Relaxed surfaces of Sn4Bi3 (I-43d)

Miller indices refer to the conventional cell with roughly a = 9.4 Å. A slab's termination, or an adsorbate's site, needn't be the most stable one. Unless it was free, the lattice is the bulk crystal's, which may come from another functional.

A (100) slab (18 Bi and 24 Sn atoms), relaxed in r2SCAN+rVV10 with the first 17 atoms held:
42
Lattice="9.4327 0 0 0 9.4327 0 0 0 28.6091" pbc="T T F"
Sn 5.476 5.476 11.946
Sn 3.956 8.673 11.946
Bi 4.716 2.358 12.366
Sn 7.834 1.598 12.785
Sn 1.598 3.118 12.785
Bi 1.179 0 13.545
Bi 8.254 4.716 13.545
Sn 1.598 6.315 14.305
Sn 7.834 7.834 14.305
Bi 4.716 7.075 14.724
Sn 3.956 0.76 15.143
Sn 5.476 3.956 15.143
Bi 7.075 1.179 15.903
Bi 2.358 3.537 15.903
Sn 0.76 0.76 16.663
Sn 8.673 3.956 16.663
Bi 0 7.075 17.082
Sn 8.618 3.939 7.571
Bi 0.089 6.852 7.58
Sn 2.951 5.943 8.28
Sn 6.561 8.264 8.3
Bi 6.011 5.079 8.832
Bi 3.566 8.934 8.828
Sn 3.997 2.628 9.401
Sn 7.037 1.567 9.754
Bi 0.69 2.406 9.828
Sn 0.683 8.431 10.243
Sn 8.862 5.362 10.354
Bi 2.472 5.91 11.282
Bi 7.072 8.191 11.315
Sn 3.173 6.491 17.64
Sn 6.433 7.84 17.934
Bi 3.603 0.126 18.133
Bi 5.733 4.69 18.191
Sn 6.405 1.575 18.944
Sn 2.918 3.266 18.941
Bi 0.004 2.229 19.406
Sn 9.123 5.248 19.716
Sn 0.828 8.529 19.705
Bi 2.459 5.915 20.559
Bi 7.342 8.677 20.749
Sn 6.483 5.819 20.892

A (100) slab (18 Bi and 24 Sn atoms), relaxed in r2SCAN+rVV10 with the first 17 atoms held:
42
Lattice="9.4327 0 0 0 9.4327 0 0 0 28.1899" pbc="T T F"
Sn 0.76 0.76 11.527
Sn 8.673 3.956 11.527
Bi 0 7.075 11.946
Sn 3.118 6.315 12.366
Sn 6.315 7.834 12.366
Bi 3.537 0 13.125
Bi 5.895 4.716 13.125
Sn 6.315 1.598 13.885
Sn 3.118 3.118 13.885
Bi 0 2.358 14.305
Sn 8.673 5.476 14.724
Sn 0.76 8.673 14.724
Bi 2.358 5.895 15.484
Bi 7.075 8.254 15.484
Sn 5.476 5.476 16.244
Sn 3.956 8.673 16.244
Bi 4.716 2.358 16.663
Bi 4.716 2.358 7.287
Sn 7.742 1.553 7.899
Sn 1.691 3.163 7.899
Bi 1.146 0.159 8.417
Bi 8.287 4.558 8.417
Sn 1.569 6.163 9.317
Sn 7.864 7.986 9.317
Sn 4.003 0.703 9.702
Sn 5.43 4.013 9.702
Bi 4.716 7.075 9.701
Bi 7.024 1.247 10.881
Bi 2.409 3.469 10.881
Sn 7.77 1.485 17.35
Sn 1.663 3.232 17.35
Bi 1.198 0.144 17.7
Bi 8.235 4.572 17.7
Sn 1.6 6.51 18.438
Sn 7.833 7.639 18.438
Bi 4.716 7.075 18.928
Sn 4.662 0.734 19.401
Sn 4.771 3.983 19.401
Bi 7.49 0.705 20.325
Bi 1.943 4.012 20.325
Sn 1.926 0.993 20.494
Sn 7.507 3.723 20.494

A (310) slab (24 Bi and 32 Sn atoms), relaxed in r2SCAN+rVV10 with the first 22 atoms held:
56
Lattice="9.4327 0 0 -4.7164 14.9144 0 0 0 25.5381" pbc="T T F"
Bi 3.537 9.694 10.478
Sn -1.598 5.436 10.743
Bi 2.358 1.864 11.597
Bi 4.716 5.593 11.597
Sn 0.76 10.97 11.704
Sn 8.673 1.011 11.754
Sn 6.315 8.468 11.754
Bi 1.179 14.169 11.969
Sn 5.476 2.453 12.235
Sn 1.598 4.955 12.185
Sn 3.956 12.412 12.185
Bi 0 7.83 12.342
Bi -2.358 11.559 12.342
Sn 3.118 7.987 13.196
Bi -1.179 3.729 13.461
Sn -1.598 14.384 13.726
Bi 2.358 10.813 14.579
Bi 4.716 14.542 14.579
Sn 1.598 2.502 14.737
Sn 5.476 5.005 14.687
Sn -0.76 9.959 14.737
Bi 5.895 8.203 14.952
Bi 3.638 0.657 7.494
Sn -1.521 5.093 7.735
Sn 4.744 10.949 8.01
Bi 0.785 11.205 8.635
Bi 6.917 7.906 8.703
Sn 0.883 1.722 8.8
Sn 1.391 14.355 8.935
Sn 3.892 6.925 8.988
Bi 1.246 5.034 9.065
Sn 4.038 3.137 9.159
Sn 0.558 8.189 9.33
Bi 7.081 2.54 9.403
Sn -2.094 11.205 9.351
Bi 4.479 13.691 9.375
Sn -1.849 14.157 10.008
Bi 4.682 1.827 15.253
Sn -0.813 6.407 15.339
Sn 5.405 11.378 15.407
Sn 1.686 13.809 15.373
Bi 2.361 5.624 15.517
Sn 7.778 2.3 16.3
Bi -1.108 12.75 16.319
Sn 3.118 8.456 16.681
Bi 6.857 4.961 17.546
Bi -0.193 8.72 17.49
Sn -3.731 14.165 17.504
Sn 3.847 3.598 17.604
Sn 2.11 11.455 17.713
Bi 1.023 2.397 17.793
Sn 4.285 0.456 18.007
Sn 0.475 5.636 18.034
Sn 6.156 8.241 17.974
Bi 2.528 14.543 18.159
Bi 5.093 11.232 18.378

A (110) slab (12 Bi and 16 Sn atoms), relaxed in r2SCAN+rVV10 with the first 10 atoms held:
28
Lattice="8.169 0 0 -2.723 7.7018 0 0 0 27.7999" pbc="T T F"
Sn 0.923 1.305 11.64
Bi -2.042 5.776 12.232
Sn 0.923 7.081 12.825
Bi 6.127 1.444 13.066
Sn -0.045 3.851 13.9
Sn 4.039 3.851 13.9
Bi 2.042 1.444 14.734
Sn 5.007 7.081 14.975
Bi 2.042 5.776 15.567
Sn 5.007 1.305 16.16
Sn -1.38 7.618 7.554
Bi 4.795 5.132 7.983
Sn 1.621 3.788 8.575
Bi 7.558 1.695 8.986
Sn -0.664 5.387 9.477
Bi 3.487 0.47 9.861
Sn 3.672 6.779 10.255
Sn 5.038 3.206 10.429
Bi 2.163 4.291 11.504
Bi 6.247 4.291 16.296
Sn 0.953 3.206 17.371
Sn -0.412 6.779 17.545
Bi 7.571 0.47 17.938
Sn 3.421 5.387 18.322
Bi 3.473 1.695 18.814
Sn 5.705 3.788 19.225
Bi 0.711 5.132 19.816
Sn 2.704 7.618 20.246

A (611) slab (42 Bi and 56 Sn atoms), relaxed in r2SCAN+rVV10 with the first 36 atoms held:
98
Lattice="13.3399 0 0 0 20.5581 0 0 0 24.9546" pbc="T T F"
Bi 8.337 2.435 11.03
Bi 5.002 12.714 11.03
Sn 5.595 0.715 11.055
Sn 7.745 10.994 11.055
Bi 5.836 8.386 11.221
Bi 7.504 18.665 11.221
Sn 6.67 5.2 11.251
Sn 6.67 15.479 11.251
Sn 3.335 6.354 11.523
Sn 10.005 16.633 11.523
Bi 10.839 10.009 11.604
Bi 2.501 20.288 11.604
Sn 11.08 3.961 11.821
Sn 2.26 14.24 11.821
Sn 12.265 7.207 12.586
Bi 1.667 8.927 12.56
Sn 1.075 17.486 12.586
Bi 11.672 19.206 12.56
Sn 0 1.413 12.781
Bi 0.834 4.599 12.751
Sn 0 11.692 12.781
Bi 12.506 14.878 12.751
Sn 3.335 2.567 13.053
Bi 9.171 6.222 13.134
Sn 10.005 12.846 13.053
Bi 4.169 16.501 13.134
Sn 8.93 0.174 13.351
Sn 4.41 10.453 13.351
Sn 7.745 3.42 14.116
Bi 5.002 5.14 14.09
Sn 5.595 13.699 14.116
Bi 8.337 15.419 14.09
Bi 5.836 0.812 14.282
Sn 6.67 7.905 14.311
Bi 7.504 11.091 14.282
Sn 6.67 18.184 14.311
Sn 4.671 5.161 7.482
Sn 8.669 15.44 7.482
Bi 8.238 10.032 8.13
Bi 5.102 20.311 8.13
Sn 5.471 8.347 8.211
Sn 7.868 18.626 8.211
Bi 7.525 5.799 8.296
Bi 5.815 16.078 8.296
Sn 6.586 2.577 8.39
Sn 6.754 12.856 8.39
Sn 9.98 3.479 8.592
Sn 3.36 13.758 8.592
Bi 2.451 7.121 8.679
Bi 10.889 17.4 8.679
Sn 2.36 1.009 8.857
Sn 10.98 11.288 8.857
Bi 11.467 6.015 9.53
Bi 1.873 16.294 9.53
Bi 12.526 1.907 9.624
Sn 0.862 4.609 9.597
Bi 0.814 12.186 9.624
Sn 12.477 14.888 9.597
Sn 0.105 9.091 9.8
Sn 13.235 19.37 9.8
Sn 3.288 10.062 9.943
Sn 10.051 20.341 9.943
Bi 3.998 3.497 9.983
Bi 9.342 13.776 9.983
Sn 8.905 7.825 10.221
Sn 4.435 18.104 10.221
Sn 10.075 9.147 14.787
Sn 3.264 19.426 14.787
Sn 2.265 6.514 15.056
Sn 11.074 16.793 15.056
Bi 10.578 2.412 15.214
Bi 2.762 12.691 15.214
Sn 0.967 10.048 15.414
Sn 12.373 20.327 15.414
Bi 1.771 1.449 15.606
Bi 11.569 11.728 15.606
Bi 12.529 7.374 15.691
Bi 0.811 17.653 15.691
Sn 0.126 4.129 15.85
Sn 13.214 14.408 15.85
Sn 9.903 5.559 16.051
Bi 3.935 9.061 16.062
Sn 3.437 15.838 16.051
Bi 9.405 19.34 16.062
Sn 4.238 3.097 16.459
Sn 9.102 13.376 16.459
Sn 5.336 6.39 17
Bi 8.169 8.035 16.97
Sn 8.004 16.669 17
Bi 5.17 18.314 16.97
Bi 7.487 3.92 17.124
Bi 5.853 14.199 17.124
Sn 6.149 0.854 17.257
Sn 7.191 11.133 17.257
Bi 2.396 5.141 17.711
Bi 10.944 15.42 17.711
Sn 9.147 1.38 17.766
Sn 4.192 11.659 17.766

A (321) slab (30 Bi and 40 Sn atoms), relaxed in r2SCAN+rVV10 with the first 22 atoms held:
70
Lattice="8.169 0 0 -2.723 20.377 0 0 0 26.7918" pbc="T T F"
Bi 6.127 9.279 11.369
Sn 2.284 0.517 11.502
Sn 0.923 10.706 11.502
Sn 6.369 2.628 11.908
Bi -0.681 17.648 11.999
Sn 0.923 4.86 12.272
Bi -0.681 13.281 12.629
Sn 5.007 19.366 13.168
Bi 3.404 16.556 13.259
Sn 5.007 11.409 13.532
Bi 4.765 0.364 13.574
Bi 6.127 5.458 13.574
Sn -0.045 8.005 13.574
Sn 4.039 8.005 13.574
Bi 0.681 2.001 13.89
Sn 3.646 3.428 14.023
Sn 2.284 13.617 14.023
Sn -1.8 15.728 14.429
Bi 2.042 10.37 14.52
Sn 0.923 17.959 14.793
Bi 2.042 6.004 15.15
Sn -0.439 12.089 15.689
Sn 3.713 19.381 7.407
Bi 4.915 7.424 7.554
Bi -0.347 14.653 8.018
Bi 0.729 19.59 7.965
Sn 2.489 13.563 8.173
Bi 4.033 16.487 8.444
Bi 0.825 10.813 8.471
Sn 2.338 6.074 8.561
Sn 5.589 2.22 8.7
Sn -0.177 7.901 8.801
Sn 1.925 1.743 8.865
Sn -1.204 17.408 8.956
Sn 3.766 9.597 9.271
Bi -0.319 4.266 9.485
Sn -1.585 12.456 9.748
Bi 7.376 0.12 10.098
Sn 5.638 6.289 10.258
Sn 2.362 18.313 10.308
Bi 3.605 3.763 10.569
Sn 1.167 15.16 10.694
Bi 3.35 12.771 11.038
Bi 2.085 7.681 11.128
Sn 5.166 15.338 11.129
Bi 6.068 9.275 15.589
Sn 2.582 0.856 16.088
Sn -0.539 4.298 16.088
Bi -1.971 18.545 16.059
Sn 6.616 0.885 16.191
Bi 4.784 13.474 16.18
Bi 0.693 15.013 16.727
Sn 4.953 6.6 16.849
Sn 3.868 16.465 16.854
Bi 4.684 3.245 17.001
Sn 1.094 8.082 17.421
Sn 2.84 11.3 17.378
Bi 2.032 19.091 17.674
Sn 2.034 4.814 18.062
Bi 0.554 1.956 18.353
Sn 5.084 9.77 18.412
Bi -0.12 10.847 18.485
Sn -0.529 17.256 18.458
Bi -0.782 6.047 18.613
Sn -1.427 13.763 18.57
Sn 2.775 13.996 18.719
Sn 4.934 19.301 18.789
Sn 3.523 1.232 18.991
Bi 3.376 7.402 19.302
Bi 5.014 16.182 19.672

A (411) slab (30 Bi and 40 Sn atoms), relaxed in r2SCAN+rVV10 with the first 28 atoms held:
70
Lattice="13.3399 0 0 -6.6699 14.1491 0 0 0 25.2986" pbc="T T F"
Bi 10.839 3.93 10.565
Sn 6.67 9.407 10.806
Bi -5.836 12.577 11.121
Sn 12.265 1.039 11.238
Sn 2.26 8.114 11.238
Sn -3.335 10.524 11.201
Bi 1.667 2.751 11.399
Bi 9.171 0 11.677
Sn 0 5.476 11.918
Bi -0.834 8.647 12.232
Sn 4.41 4.184 12.35
Sn 10.005 6.594 12.313
Sn 1.075 11.258 12.35
Bi -1.667 12.97 12.51
Bi 4.169 10.219 12.788
Sn 6.67 1.546 13.029
Bi 7.504 4.716 13.344
Sn 10.005 2.664 13.424
Sn 2.26 0.253 13.461
Sn 5.595 7.328 13.461
Bi 8.337 9.04 13.622
Bi 2.501 6.288 13.9
Sn 6.67 11.765 14.141
Bi 12.506 0.786 14.456
Sn 3.335 12.883 14.536
Sn 1.075 3.398 14.573
Sn -2.26 10.472 14.573
Bi -1.667 5.109 14.734
Bi 2.45 1.225 7.162
Sn -1.49 4.747 7.866
Sn 6.893 7.038 7.861
Bi 5.857 10.023 7.951
Sn -5.634 12.735 8.037
Sn 3.269 8.294 8.092
Bi 11.539 0.139 8.173
Bi -2.643 11.426 8.399
Sn 0.169 2.441 8.531
Sn 3.302 3.927 9.004
Bi 0.889 6.217 8.976
Sn 9.053 1.772 9.197
Sn -0.966 8.834 9.152
Bi 1.615 10.629 9.262
Bi 9.24 7.877 9.644
Sn -0.485 13.191 9.688
Sn 3.265 0.322 9.882
Sn 4.32 11.926 10.025
Bi 5.9 2.302 10.061
Sn 7.797 4.871 10.062
Bi 4.884 6.56 10.127
Bi 4.487 2.772 15.138
Sn -0.131 7.789 15.396
Sn -0.342 13.987 15.488
Bi 0.835 11.107 15.589
Sn 3.381 9.108 15.709
Sn 9.019 6.675 15.783
Bi -4.124 12.645 16.013
Bi 8.885 1.557 16.175
Sn 7.017 4.22 16.313
Bi 5.676 7.121 16.562
Sn 7.8 9.5 16.627
Sn 3.017 5.337 16.766
Bi 5.116 11.45 16.872
Sn 11.781 2.874 16.959
Sn -6.558 14.101 17.218
Sn 4.104 0.725 17.315
Bi -2.512 8.734 17.308
Sn 2.475 12.916 17.522
Bi 1.529 2.807 17.593
Sn -1.321 5.929 17.834
Bi 1.288 7.429 17.992

A (211) slab (18 Bi and 24 Sn atoms), relaxed in r2SCAN+rVV10 with the first 18 atoms held:
42
Lattice="8.169 0 0 0 13.3399 0 0 0 25.5313" pbc="T T F"
Bi 2.042 9.171 10.6
Bi 6.127 10.839 10.6
Bi 7.488 1.667 11.081
Bi 3.404 5.002 11.081
Sn 5.007 0 12.322
Sn 0.923 6.67 12.322
Sn 2.284 2.26 12.386
Sn 6.369 4.41 12.386
Sn 4.039 10.005 13.006
Sn 8.124 10.005 13.006
Bi 6.127 7.504 13.488
Bi 2.042 12.506 13.488
Sn 7.73 1.075 14.311
Sn 3.646 5.595 14.311
Bi 4.765 2.501 14.45
Bi 0.681 4.169 14.45
Bi 2.042 8.337 14.932
Bi 6.127 11.672 14.932
Bi 5.009 8.174 7.336
Bi 0.924 11.836 7.336
Sn 7.852 9.3 8.417
Sn 3.767 10.71 8.417
Sn 2.43 6.849 8.624
Sn 6.515 13.161 8.624
Sn 1.458 3.264 9.335
Sn 5.542 3.405 9.335
Bi 3.519 0.873 9.723
Bi 7.603 5.797 9.723
Sn 5.175 7.645 10.28
Sn 1.09 12.365 10.28
Sn 7.22 6.796 16.331
Sn 3.136 13.214 16.331
Sn 4.813 9.216 16.416
Sn 0.728 10.794 16.416
Sn 2.637 3.126 16.66
Sn 6.722 3.544 16.66
Bi 0.252 0.948 17.307
Bi 4.336 5.722 17.307
Sn 1.908 7.859 17.916
Sn 5.993 12.151 17.916
Bi 7.208 9.224 18.413
Bi 3.124 10.786 18.413

A (111) slab (24 Bi and 32 Sn atoms), relaxed in r2SCAN+rVV10 with the first 21 atoms held:
56
Lattice="13.3399 0 0 6.6699 11.5527 0 0 0 24.9585" pbc="T T F"
Bi 12.506 5.295 10.679
Bi 15.841 8.183 10.679
Bi 11.672 9.627 10.679
Sn 4.41 1.305 10.921
Sn 10.005 3.166 10.921
Sn 5.595 7.081 10.921
Sn 0 0 11.314
Bi 7.504 1.444 12.041
Bi 4.169 4.332 12.041
Bi 8.337 5.776 12.041
Sn 14.415 3.23 12.283
Sn 8.93 9.007 12.283
Sn 16.675 10.868 12.283
Sn 13.34 7.702 12.676
Bi 2.501 0.481 13.402
Bi 11.672 1.925 13.402
Bi 5.836 9.146 13.402
Sn 11.08 5.156 13.644
Sn 16.675 7.017 13.644
Sn 12.265 10.932 13.644
Sn 6.67 3.851 14.037
Sn 0 0 7.748
Bi 5.718 1.678 7.991
Bi 9.027 4.113 7.991
Bi 5.264 5.761 7.991
Sn 11.873 3.097 8.428
Sn 18.061 8.734 8.428
Sn 10.085 11.275 8.428
Sn 13.34 7.702 8.927
Bi 10.72 0.36 9.368
Bi 1.621 2.089 9.368
Bi 7.668 9.104 9.368
Sn 16.028 5.242 9.453
Sn 9.865 6.603 9.453
Sn 14.126 11.26 9.453
Sn 6.67 3.851 9.931
Bi 14.037 5.284 14.739
Bi 10.897 8.307 14.739
Bi 15.085 9.515 14.739
Sn 9.041 1.209 15.199
Sn 3.196 3.118 15.199
Sn 7.772 7.226 15.199
Sn 0 0 15.518
Bi 5.925 1.359 16.053
Bi 9.2 4.452 16.053
Bi 4.885 5.742 16.053
Sn 12.141 3.027 16.33
Sn 17.988 9 16.33
Sn 9.891 11.078 16.33
Sn 13.34 7.702 16.758
Sn 15.466 5.225 17.434
Sn 10.132 7.099 17.434
Sn 14.422 10.782 17.434
Bi 10.766 0.258 17.545
Bi 1.511 2.1 17.545
Bi 7.733 9.194 17.545
